Relaxed structures: amorphous Hf36La36Ta28 oxide

A learned potential made each cell by melting and quenching, and DFT then relaxed it at 0 K.

A cell of the glass, with its volume free (Hf12La13O66Ta9), relaxed in r2SCAN+rVV10:
100
Lattice="11.2125 0 0 0 11.2125 0 0 0 11.2125" pbc="T T T"
O 1.3 1.829 0.189
O 6.216 3.146 0.185
Hf 2.946 0.293 0.467
O 10.129 10.041 0.474
O 10.008 1.576 0.552
O 6.822 6.394 0.554
O 7.241 9.019 0.6
Hf 3.94 7.693 0.806
O 3.995 9.738 0.775
O 3.746 3.168 1.017
La 8.061 4.387 0.991
La 0.263 6.556 1.146
O 6.446 0.313 1.331
O 9.245 7.481 1.376
Hf 11.109 3.142 1.52
O 1.439 4.488 1.726
O 1.194 10.932 1.656
Hf 5.502 2.084 1.765
O 3.77 6.014 1.979
Ta 7.439 7.658 2.082
La 8.754 0.339 2.223
O 3.735 0.926 2.199
O 9.992 4.596 2.41
O 5.476 7.846 2.416
O 7.482 2.544 2.55
Ta 3.22 4.292 2.483
O 1.383 8.212 2.852
O 7.539 5.962 2.995
La 5.406 10.142 2.951
O 10.538 1.974 3.124
O 5.105 3.798 3.123
O 7.802 9.168 3.181
O 10.435 10.292 3.346
Ta 1.14 10.029 3.433
O 2.416 2.839 3.683
O 3.087 10.252 3.757
O 5.375 1.289 3.886
Hf 3.284 1.068 4.25
O 2.933 5.174 4.317
La 5.48 5.985 4.32
Hf 6.954 2.531 4.502
O 7.888 0.511 4.622
O 1.243 0.607 4.639
La 9.247 5.229 4.654
O 10.611 7.002 4.68
O 0.241 3.966 4.9
La 9.496 8.993 4.944
Hf 10.724 1.955 5.114
La 1.656 7.163 5.145
O 4.077 7.782 5.265
O 0.769 9.316 5.296
O 5.771 9.94 5.311
O 8.905 2.824 5.409
O 6.852 4.38 5.353
O 7.542 7.305 5.356
Ta 2.036 3.768 5.549
O 3.567 2.522 5.926
O 3.604 11.177 6.144
O 6.149 1.836 6.281
Hf 6.931 11.181 6.272
O 10.292 0.215 6.501
Ta 4.325 9.182 6.476
O 0.973 2.358 6.62
O 2.253 5.179 6.739
O 8.29 9.711 7.071
La 1.415 10.938 7.102
Hf 7.444 7.512 7.292
Ta 4.385 1.493 7.439
O 2.664 8.838 7.365
O 9.054 6.29 7.487
La 7.518 3.683 7.647
O 5.584 8.507 7.637
O 7.999 1.2 7.906
O 6.28 5.981 7.922
O 5.441 11.121 7.908
Ta 9.255 11.161 8.173
O 2.808 1.331 8.382
O 9.731 3.646 8.354
O 5.273 2.841 8.476
O 0.619 5.415 8.845
La 0.727 2.991 9.031
La 2.727 6.167 9
O 10.812 0.5 9.189
Hf 9.905 5.505 9.182
O 7.591 7.839 9.411
O 2.704 3.93 9.597
O 8.449 10.308 9.673
O 7.854 5.04 9.829
Ta 6.351 6.322 9.9
O 4.805 5.244 10.122
O 10.316 7.272 10.226
Hf 4.433 3.23 10.294
O 5.001 7.818 10.341
La 5.92 10.213 10.257
O 1.661 10.627 10.318
O 4.475 1.089 10.677
Hf 8.978 8.614 10.809
Ta 0.118 0.193 11.147
O 10.454 4.36 11.086
O 2.264 7.148 11.145

A cell of the glass, with its volume free (Hf13La12O69Ta10), relaxed in r2SCAN+rVV10:
104
Lattice="11.2531 0 0 0 11.2531 0 0 0 11.2531" pbc="T T T"
O 1.476 6.634 0.308
La 10.333 6.596 0.549
O 10.056 8.944 0.52
La 7.152 4.545 0.657
Hf 3.296 9.327 0.914
O 7.929 6.767 0.951
O 7.813 2.427 1.099
La 6.251 0.446 1.171
O 7.661 9.63 1.228
O 10.723 0.368 1.331
O 1.41 4.263 1.298
Hf 6.22 7.761 1.323
Hf 3.013 5.97 1.377
Hf 9.708 2.159 1.597
O 5.172 5.916 1.682
O 5.161 9.501 1.773
O 9.9 4.293 1.917
Hf 9.452 10.077 2.103
O 2.636 10.548 2.284
O 3.23 7.794 2.412
O 8.591 0.589 2.731
Ta 0.408 4.411 2.924
O 11.188 6.308 2.931
O 11.125 2.519 3.073
O 5.38 1.189 3.348
O 2.796 2.413 3.272
O 2.312 5.455 3.291
O 11.049 9.735 3.277
La 1.134 0.601 3.359
O 6.506 7.555 3.353
O 8.8 8.795 3.684
La 4.053 9.515 4.044
La 4.72 5.803 4.159
Ta 4.047 1.9 4.507
O 6.567 4.475 4.773
Hf 1.046 6.681 4.786
O 6.197 10.006 4.85
La 7.471 0.747 4.886
O 0.345 4.641 4.901
Ta 7.18 8.378 4.924
O 3.09 0.356 5.04
Ta 10.365 9.15 4.973
O 1.122 8.7 5.093
O 9.237 2.383 5.227
O 10.293 7.244 5.36
O 10.784 11.154 5.415
O 3.923 3.648 5.5
La 8.985 4.9 5.546
O 5.234 7.608 5.543
O 2.906 6.414 5.7
O 5.728 1.947 5.83
O 8.584 9.7 5.851
O 1.128 2.072 5.979
O 7.714 7.022 6.1
O 3.58 9.249 6.315
Ta 10.611 1.727 6.376
Ta 5.87 3.774 6.47
O 0.768 6.318 6.927
La 1.703 10.458 6.89
Ta 3.822 7.527 7.047
La 1.718 4.177 7.057
O 7.55 4.201 7.191
O 10.665 9.092 7.237
O 5.011 5.376 7.287
O 7.898 0.768 7.369
O 10.419 3.317 7.48
O 9.493 5.76 7.71
Hf 9.05 10.45 7.765
O 10.711 0.595 7.917
Ta 10.63 7.214 7.88
O 2.359 8.426 8.207
O 5.497 2.995 8.281
O 5.176 7.978 8.299
O 5.097 0.234 8.392
La 7.264 6.578 8.448
O 7.476 9.33 8.403
O 3.079 6.083 8.706
O 2.155 0.176 8.824
Hf 6.741 1.489 8.993
O 2.995 3.012 9.038
Hf 4.442 4.562 9.245
Hf 5.616 9.72 9.264
Ta 9.951 3.588 9.436
O 0.608 4.23 9.368
O 9.211 7.707 9.367
O 8.416 2.5 9.469
O 0.362 7.023 9.466
Hf 3.688 1.075 9.723
O 9.532 10.555 9.715
Ta 2.208 7.493 9.915
O 6.116 5.214 10.007
O 7.015 11.028 10.21
O 9.154 4.971 10.366
La 0.376 11.178 10.417
Hf 8.359 9.178 10.537
O 5.418 1.904 10.626
O 6.436 8.333 10.588
O 1.781 9.225 10.744
O 4.273 10.52 10.72
Hf 1.765 3.395 10.778
O 10.728 2.543 10.931
O 3.444 4.586 11.06
O 3.793 7.514 11.085
O 2.232 1.504 11.154

A cell of the glass, with its volume free (Hf12La12O67Ta10), relaxed in r2SCAN+rVV10:
101
Lattice="11.3236 0 0 0 11.3236 0 0 0 11.3236" pbc="T T T"
O 10.432 5.897 0.045
O 1.388 7.476 0.184
O 6.895 10.037 0.598
O 0.437 10.819 0.63
Hf 2.307 0.362 0.767
O 3.618 5.255 0.787
O 3.486 2.088 0.93
La 8.584 4.783 1.022
O 9.545 0.664 1.093
Ta 8.21 8.757 1.081
O 0.899 2.084 1.187
Hf 2.192 3.652 1.27
O 10.161 8.463 1.333
La 7.355 0.912 1.377
O 7.263 7.195 1.359
O 6.305 4.753 1.526
Ta 5.062 6.241 1.478
Hf 0.224 6.75 1.588
O 4.483 8.114 1.552
O 4.255 11.031 1.573
O 1.309 5.235 2.341
O 8.35 9.846 2.725
La 10.77 10.547 2.683
Hf 4.08 1.388 2.804
O 8.547 3.077 2.799
O 0.952 8.288 2.847
O 2.136 0.11 2.891
O 9.859 5.93 2.888
O 5.966 1.889 3.049
O 3.03 3.153 3.172
La 3.506 9.203 3.249
O 4.638 5.928 3.264
La 6.318 4.127 3.785
O 9.359 0.735 4.14
O 0.039 2.93 4.166
Ta 9.589 2.606 4.369
O 5.344 10.341 4.413
La 2.672 4.999 4.542
O 7.36 6.54 4.542
Ta 9.241 6.225 4.647
Hf 0.562 7.954 4.747
O 9.805 8.063 4.673
O 3.865 1.203 4.841
O 2.513 7.372 4.814
La 7.698 10.483 4.971
O 8.639 4.272 5.094
O 0.415 9.939 5.11
La 1.595 1.577 5.448
O 4.843 4.282 5.458
O 11.164 6.017 5.563
O 3.287 9.612 5.987
Ta 4.471 11.157 5.979
O 4.953 7.588 6.078
O 9.585 2.226 6.359
Hf 6.797 7.089 6.447
O 2.521 3.363 6.49
O 7.528 8.908 6.573
O 8.86 6.414 6.713
O 6.114 0.191 6.774
Ta 3.226 7.768 6.802
O 0.955 7.935 6.829
O 3.1 5.884 7.142
Hf 11.256 9.867 7.069
O 0.311 0.549 7.188
O 3.089 0.585 7.16
O 9.323 10.627 7.239
Hf 4.237 4.026 7.294
O 6.267 5.345 7.444
La 8.14 3.837 7.533
Ta 10.766 6.574 7.472
O 5.584 2.617 7.942
Ta 9.947 1.129 8.069
O 10.123 8.308 8.12
O 10.124 4.883 8.19
O 8.088 1.614 8.393
Hf 8.179 9.229 8.545
O 6.907 7.545 8.604
O 3.588 8.212 8.588
O 1.177 9.824 8.599
Ta 6.197 1.062 8.954
O 0.58 6.32 8.98
Hf 2.489 11.281 8.996
O 10.753 2.512 9.085
O 4.543 4.862 9.223
O 6.906 10.535 9.171
O 4.513 0.188 9.34
Ta 6.152 5.902 9.386
O 10.188 11.32 9.625
O 7.574 4.893 9.937
Hf 11.029 4.496 10.01
La 2.769 6.288 10.018
O 1.561 1.163 10.186
O 8.756 8.758 10.478
La 11.272 9.029 10.489
O 6.534 1.67 10.65
O 1.533 4.271 10.688
O 5.267 6.911 10.741
La 4.948 9.484 10.817
O 2.754 10.19 10.751
Hf 10.872 1.406 11.116
O 9.975 3.278 11.281

A cell of the glass, with its volume free (Hf13La13O68Ta9), relaxed in r2SCAN+rVV10:
103
Lattice="11.3311 0 0 0 11.3311 0 0 0 11.3311" pbc="T T T"
O 2.046 1.783 0.044
O 0.251 4.436 0.205
O 8.886 4.978 0.215
La 2.973 5.94 0.381
O 6.311 4.382 0.453
O 6.553 1.841 0.581
O 4.659 7.485 0.619
O 6.142 9.977 0.678
O 9.318 2.529 0.779
Ta 7.964 9.077 0.838
O 9.874 8.932 0.944
Hf 4.212 9.488 0.913
O 3.954 0.286 1.038
O 2.175 9.747 1.136
O 8.405 11.112 1.083
O 0.039 0.151 1.23
Ta 2.024 0.329 1.235
Ta 10.197 4.156 1.576
La 7.271 5.944 1.786
O 3.368 4.097 1.986
O 10.169 6.002 2.151
O 2.044 7.064 2.509
O 7.585 8.395 2.481
La 7.606 1.75 2.647
O 0.208 3.639 2.803
O 2.089 1.196 2.941
O 8.591 4.062 2.946
O 4.213 9.326 2.974
La 10.294 10.091 3.087
Hf 2.132 3.327 3.326
O 9.689 1.078 3.487
Ta 2.743 8.297 3.665
O 6.098 0.52 3.929
O 6.243 3.35 3.998
O 1.674 9.89 4.063
La 11.327 6.059 4.379
O 2.052 4.924 4.499
O 6.982 5.987 4.484
La 4.625 5.134 4.577
O 4.192 7.495 4.711
O 10.685 8.397 4.671
O 3.605 2.934 4.757
Hf 1.871 0.441 4.906
Hf 8.034 4.177 4.948
La 5.558 9.87 5.007
O 11.13 11.164 5.043
Hf 5.294 1.848 5.148
O 0.919 2.238 5.119
Ta 10.239 1.786 5.191
O 10.081 3.74 5.194
O 7.584 8.731 5.236
O 3.792 0.363 5.359
O 8.218 2.128 5.365
O 1.874 7.733 5.365
Ta 7.389 7.162 6.126
Hf 0.536 9.268 6.05
O 8.723 5.699 6.334
O 6.368 3.971 6.508
O 0.186 5.708 6.576
O 5.818 1.004 6.842
La 1.822 3.901 6.828
O 3.786 5.381 6.821
O 5.68 7.098 6.819
Hf 3.455 7.544 6.831
O 1.561 11.029 6.796
O 4.241 9.38 6.952
O 10.237 1.353 7.073
O 10.563 9.724 7.477
O 8.001 10.78 7.5
La 7.824 1.849 7.726
O 1.649 8.408 7.686
O 3.929 2.911 7.791
O 7.928 7.963 7.882
La 3.742 0.359 7.982
Ta 5.202 4.254 8.014
Hf 10.078 5.349 7.96
Hf 0.223 0.347 8.416
O 1.635 1.866 8.399
Ta 8.887 9.564 8.45
O 0.307 4.29 8.671
O 8.754 3.999 8.883
O 3.537 7.337 8.869
O 10.094 6.971 9.01
O 6.23 3.147 9.251
O 5.417 5.611 9.285
O 1.586 10.515 9.445
La 5.831 7.768 9.533
Ta 2.259 8.716 9.498
O 10.084 10.654 9.697
O 5.116 0.725 9.811
O 8.221 1.341 10.032
O 11.02 1.68 9.965
O 7.66 9.752 10.019
Hf 1.11 3.158 10.076
O 3.937 9.455 10.165
O 2.891 4.132 10.259
Hf 7.794 3.466 10.664
O 1.425 7.569 10.715
Hf 6.687 0.206 10.782
Hf 9.909 0.652 11.246
La 10.473 6.931 11.198
La 4.441 2.652 11.323
O 7.722 7.423 11.263
